Relaxed structures from a DFT study of Si on Hf's site in a stack of amorphous HfO2 between Ru(0001) electrodes

They can include metastable forms and reference structures, such as a clean host or a free molecule. Learned potentials proposed many of the starting structures, and made any amorphous part.

A periodic cell (Hf42O86Ru75Si), relaxed in r2SCAN:
204
Lattice="9.7515 0 0 0.3751 9.7442 0 0.8912 0.2495 27.3937" pbc="T T T"
Ru 9.372 0.433 0.003
Ru 2.234 1.056 0.012
Ru 7.489 2.39 0.013
Ru 5.685 4.267 0.002
Ru 8.991 7.494 0.003
Ru 0.317 2.94 0.093
Ru 8.233 4.897 0.052
Ru 3.745 0.599 2.013
Ru 6.365 1.265 2.011
Ru 4.484 3.21 2.008
Ru 2.617 5.18 1.972
Ru 5.229 5.833 1.99
Ru 7.854 6.454 2.022
Ru 0.745 7.097 2.003
Ru 3.373 7.753 1.974
Ru 6.002 8.407 1.979
Ru 8.61 9.055 2.037
Ru 1.491 9.706 2.032
Ru 8.98 1.896 2.107
Ru 1.856 2.557 2.119
Ru 7.121 3.848 2.14
Ru 9.744 4.519 2.101
Ru 9.338 0.396 4.205
Ru 2.245 1.032 4.174
Ru 4.863 1.7 4.161
Ru 7.48 2.34 4.209
Ru 0.326 3.019 4.207
Ru 2.991 3.687 4.163
Ru 5.59 4.336 4.154
Ru 8.249 4.964 4.196
Ru 1.126 5.616 4.17
Ru 3.746 6.264 4.164
Ru 6.344 6.92 4.167
Ru 9.001 7.565 4.172
Ru 1.862 8.195 4.177
Ru 4.494 8.845 4.162
Ru 7.103 9.499 4.163
Ru 7.856 6.494 6.249
Ru 3.727 0.624 6.292
Ru 6.356 1.285 6.329
Ru 1.815 2.566 6.251
Ru 4.478 3.217 6.277
Ru 7.097 3.879 6.343
Ru 2.617 5.203 6.289
Ru 5.235 5.843 6.342
Ru 0.713 7.137 6.335
Ru 3.337 7.791 6.329
Ru 1.448 9.736 6.298
Ru 8.968 1.929 6.385
Ru 9.716 4.537 6.361
Ru 5.955 8.44 6.351
Ru 8.595 9.075 6.385
Ru 2.939 3.602 8.226
Ru 2.19 1.095 8.322
Ru 4.824 1.741 8.355
Ru 7.46 2.403 8.367
Ru 5.532 4.273 8.398
Ru 8.182 4.99 8.39
Ru 1.183 5.622 8.408
Ru 3.754 6.316 8.422
Ru 6.401 6.955 8.366
Ru 8.981 7.562 8.415
Ru 1.788 8.242 8.363
Ru 4.394 8.895 8.405
Ru 7.063 9.554 8.391
Ru 9.272 0.447 8.536
Ru 10.095 3.049 8.482
O 7.828 6.44 9.923
O 5.252 4.154 10.478
O 1.619 5.46 10.476
O 4.008 8.984 10.487
O 8.92 0.893 10.75
O 10.206 3.206 10.7
O 3.902 6.311 10.674
Hf 3.253 4.18 10.782
O 5.97 0.689 10.923
Hf 1.28 1.349 10.874
Hf 9.369 5.067 11.044
Hf 5.993 5.974 10.987
Hf 2.18 7.47 10.959
O 3.097 2.257 11.479
Si 5.21 9.405 11.463
O 7.46 4.736 11.757
O 10.053 6.91 11.816
O 5.985 8.003 11.856
O 1.855 9.344 11.948
Hf 7.512 1.309 12.12
O 3.45 4.345 12.822
O 4.219 0.279 12.876
O 9.548 4.518 13.101
O 5.569 5.874 13.117
O 6.241 2.737 13.176
O 2.515 7.104 13.188
O 7.603 9.545 13.427
Hf 4.133 2.455 13.474
O 9.011 1.704 13.551
O 8.175 6.691 13.612
O 2.093 1.683 13.806
Hf 7.347 4.652 13.788
Hf 10.199 6.528 13.814
Hf 2.765 9.222 13.777
Hf 6.469 7.724 13.876
Hf 3.774 5.814 14.299
Hf 0.677 2.925 14.501
O 10.463 8.604 14.533
O 1.656 4.925 14.65
O 4.499 7.983 14.578
Hf 8.441 0.337 15.028
O 4.351 3.977 15.071
O 8.528 3.817 15.296
O 6.62 5.927 15.325
O 4.384 1.42 15.451
O 6.708 8.568 15.792
O 2.725 9.454 15.786
O 9.673 6.449 15.955
O 9.827 1.604 16.093
O 2.777 6.675 16.104
O 7.317 1.393 16.299
O 1.993 3.028 16.296
Hf 4.769 9.303 16.339
Hf 1.303 8.227 16.636
Hf 1.516 5.049 16.71
O 9.035 8.829 16.686
Hf 4.116 2.977 16.821
Hf 7.667 6.905 16.777
Hf 8.008 3.217 17.12
O 5.982 3.446 17.655
O 3.321 4.683 17.733
O 5.484 6.487 17.725
O 5.508 0.481 17.939
O 7.923 5.204 17.925
O 3.789 8.62 17.926
Hf 1.087 1.879 17.967
O 10.015 3.884 17.953
O 1.27 6.614 18.098
Hf 7.878 9.893 18.066
O 3.133 1.748 18.25
O 1.21 9.586 18.224
Hf 3.497 6.706 18.388
O 7.573 7.965 18.541
O 8.533 1.882 18.582
Hf 6.068 5.059 19
Hf 4.425 0.764 19.668
Hf 9.63 5.407 19.667
O 4.398 5.898 20.086
O 2.583 7.53 20.056
O 8.693 9.657 20.116
O 1.633 4.78 20.224
O 7.42 6.02 20.231
Hf 1.123 8.912 20.219
O 0.757 1.534 20.345
O 5.612 8.666 20.323
O 9.602 7.335 20.403
O 8.672 3.86 20.494
O 6.204 1.352 20.638
O 5.879 3.91 20.633
Hf 7.525 7.982 20.726
O 3.316 9.708 20.789
Hf 8.412 1.927 20.858
O 3.681 2.472 20.867
Hf 3.19 4.52 21.346
Hf 4.128 7.727 21.397
Hf 7.112 4.966 22.009
Hf 2.067 1.413 22.064
Hf 5.387 2.407 22.225
O 6.008 6.843 22.154
O 1.313 9.251 22.202
O 2.99 6.225 22.439
O 7.371 2.955 22.503
O 8.92 5.697 22.514
O 2.023 3.418 22.686
O 7.771 8.594 22.735
O 9.021 1.293 22.767
O 4.861 4.249 22.87
O 4.01 1.163 22.994
O 4.156 8.332 23.349
Hf 9.489 9.113 23.568
O 6.984 5.338 24.109
O 10.408 7.414 24.086
Hf 6.225 7.471 24.13
O 1.76 1.276 24.15
Hf 2.678 6.9 24.311
Hf 8.027 2.213 24.426
O 6.008 2.362 24.466
O 9.385 3.68 24.452
Hf 9.169 5.797 24.463
Hf 1.648 3.237 24.738
Hf 3.582 0.248 24.75
Hf 5.366 4.302 24.947
O 1.593 5.341 25.04
O 4.63 6.32 25.028
O 8.48 0.39 25.181
O 7.96 7.385 25.201
O 5.722 9.109 25.241
O 3.559 3.564 25.265
O 2.641 8.614 25.35
Ru 5.781 1.967 27.33
Ru 1.931 5.761 27.289
Ru 4.643 6.447 27.266
Ru 7.35 7.119 27.291
Ru 5.435 9.098 27.313
Ru 8.084 9.788 27.308
Ru 3.804 3.827 27.359
Ru 2.75 8.473 27.365

A periodic cell (Hf43O86Ru75), relaxed in r2SCAN:
204
Lattice="9.7515 0 0 0.3751 9.7442 0 0.8912 0.2495 27.3937" pbc="T T T"
Ru 9.405 0.358 0.008
Ru 2.258 0.996 0.014
Ru 7.518 2.322 0.014
Ru 8.257 4.831 0.038
Ru 9.016 7.425 0.003
Ru 0.345 2.863 0.085
Ru 3.777 0.527 2.013
Ru 6.395 1.184 2.011
Ru 4.517 3.136 2.006
Ru 2.644 5.104 1.969
Ru 5.26 5.758 1.98
Ru 7.885 6.375 2.025
Ru 0.771 7.015 2.001
Ru 3.404 7.676 1.974
Ru 6.035 8.334 1.973
Ru 8.637 8.976 2.034
Ru 1.522 9.627 2.032
Ru 9.015 1.824 2.101
Ru 1.888 2.481 2.119
Ru 7.154 3.767 2.122
Ru 9.775 4.441 2.097
Ru 9.379 0.308 4.2
Ru 2.276 0.956 4.166
Ru 4.9 1.617 4.16
Ru 7.515 2.249 4.201
Ru 0.373 2.92 4.208
Ru 3.019 3.604 4.159
Ru 5.632 4.259 4.15
Ru 8.285 4.874 4.192
Ru 1.16 5.529 4.18
Ru 3.778 6.173 4.153
Ru 6.378 6.833 4.165
Ru 9.033 7.477 4.181
Ru 1.897 8.111 4.16
Ru 4.533 8.765 4.153
Ru 7.138 9.415 4.166
Ru 3.763 0.543 6.306
Ru 6.386 1.19 6.32
Ru 1.866 2.468 6.278
Ru 4.518 3.143 6.266
Ru 7.135 3.783 6.31
Ru 2.655 5.11 6.295
Ru 5.268 5.745 6.338
Ru 7.89 6.374 6.271
Ru 0.76 7.031 6.337
Ru 3.384 7.684 6.293
Ru 6 8.352 6.319
Ru 1.494 9.644 6.295
Ru 9.007 1.826 6.397
Ru 9.767 4.434 6.357
Ru 8.635 8.988 6.368
Ru 2.271 1.012 8.336
Ru 4.863 1.679 8.339
Ru 2.974 3.509 8.26
Ru 8.279 4.842 8.348
Ru 1.849 8.114 8.309
Ru 7.476 2.31 8.382
Ru 5.614 4.212 8.393
Ru 3.78 6.213 8.418
Ru 6.477 6.884 8.358
Ru 9 7.393 8.394
Ru 4.44 8.792 8.377
Ru 7.09 9.493 8.4
Ru 9.402 0.296 8.508
Ru 0.398 2.901 8.491
Ru 1.193 5.536 8.46
O 7.606 7.109 10.171
O 5.376 4.209 10.445
O 3.855 8.781 10.362
O 6.602 0.191 10.47
O 1.624 5.39 10.648
O 3.901 6.212 10.668
O 9.119 0.2 10.809
O 0.465 3.005 10.776
Hf 3.432 4.074 10.816
Hf 9.423 4.854 10.938
Hf 2.219 7.453 10.908
Hf 5.975 6.075 11.04
Hf 4.756 0.234 11.222
O 4.013 2.15 11.533
Hf 8.197 8.549 11.513
O 7.506 4.879 11.686
O 9.942 7.216 11.69
Hf 0.612 1.315 11.811
O 6.014 8.085 11.929
O 2.077 9.365 11.969
O 3.364 4.28 12.852
O 9.566 4.611 13.077
O 5.493 5.892 13.124
O 2.401 7.079 13.143
O 4.282 0.312 13.268
O 8.12 6.896 13.336
O 9.202 1.723 13.418
O 7.703 9.384 13.406
O 1.998 1.822 13.561
Hf 4.267 2.505 13.647
O 6.158 3.083 13.592
Hf 7.331 4.678 13.719
Hf 10.116 6.597 13.747
Hf 2.848 9.129 13.824
Hf 6.333 7.772 13.952
Hf 3.664 5.802 14.273
O 10.458 8.692 14.465
Hf 0.713 3.043 14.563
O 4.365 7.858 14.622
O 1.605 5.038 14.696
Hf 8.384 0.513 14.884
O 4.231 4.151 15.235
O 6.757 6.055 15.242
O 8.571 3.872 15.277
O 4.313 1.585 15.611
O 2.699 9.529 15.805
O 9.601 6.57 15.853
O 6.523 8.64 15.858
O 9.833 1.639 16.05
O 7.278 1.513 16.218
O 2.65 6.813 16.213
O 1.932 3.131 16.319
Hf 4.712 9.445 16.418
O 8.906 8.927 16.538
Hf 1.17 8.331 16.566
Hf 1.412 5.164 16.758
Hf 7.648 7.023 16.768
Hf 4.043 3.122 16.942
Hf 7.949 3.335 17.101
O 5.938 3.553 17.69
O 5.377 6.548 17.683
O 3.174 4.799 17.833
O 5.489 0.651 17.949
O 7.857 5.324 17.879
Hf 7.459 0.248 17.983
Hf 1.002 1.951 17.959
O 9.937 3.956 17.968
O 1.055 6.704 18.123
O 3.851 8.798 18.075
O 1.106 9.64 18.183
O 3.038 1.834 18.288
Hf 3.412 6.845 18.372
O 8.485 1.953 18.518
O 7.519 8.077 18.522
Hf 6.017 5.19 18.987
Hf 4.353 0.802 19.658
Hf 9.604 5.491 19.758
O 2.481 7.59 20.044
O 4.341 6.053 20.054
O 8.635 9.742 20.074
O 7.348 6.124 20.226
Hf 1.045 8.995 20.206
O 10.439 1.602 20.331
O 1.582 4.818 20.295
O 8.481 3.923 20.384
O 5.56 8.753 20.366
O 9.529 7.428 20.466
O 6.161 1.446 20.629
O 5.646 4.052 20.639
Hf 7.473 8.085 20.718
Hf 8.333 1.986 20.83
O 3.235 9.75 20.781
O 3.626 2.477 20.878
Hf 3.255 4.564 21.298
Hf 4.051 7.791 21.391
Hf 7.021 5.022 21.982
Hf 2.025 1.466 22.055
Hf 5.333 2.428 22.241
O 5.935 6.89 22.167
O 1.251 9.318 22.189
O 8.888 5.662 22.436
O 2.981 6.246 22.415
O 7.316 3.023 22.463
O 8.921 1.312 22.742
O 2.039 3.46 22.688
O 7.731 8.624 22.735
O 4.81 4.269 22.905
O 3.97 1.17 23
O 4.081 8.355 23.358
Hf 9.457 9.132 23.566
O 10.388 7.402 23.993
O 1.711 1.298 24.136
O 6.966 5.36 24.082
Hf 6.199 7.493 24.132
Hf 2.655 6.904 24.293
Hf 7.999 2.241 24.39
O 5.989 2.375 24.434
O 9.367 3.698 24.429
Hf 9.143 5.804 24.392
Hf 1.641 3.266 24.715
Hf 3.52 0.249 24.751
Hf 5.351 4.316 24.954
O 1.571 5.355 25.043
O 4.61 6.325 25.022
O 8.466 0.425 25.173
O 7.964 7.394 25.163
O 5.681 9.123 25.232
O 3.552 3.552 25.27
O 2.576 8.607 25.355
Ru 5.803 1.902 27.331
Ru 1.958 5.704 27.294
Ru 4.66 6.39 27.261
Ru 7.377 7.058 27.272
Ru 5.453 9.039 27.309
Ru 8.103 9.72 27.305
Ru 3.83 3.761 27.359
Ru 6.602 4.449 27.387
Ru 2.768 8.404 27.367
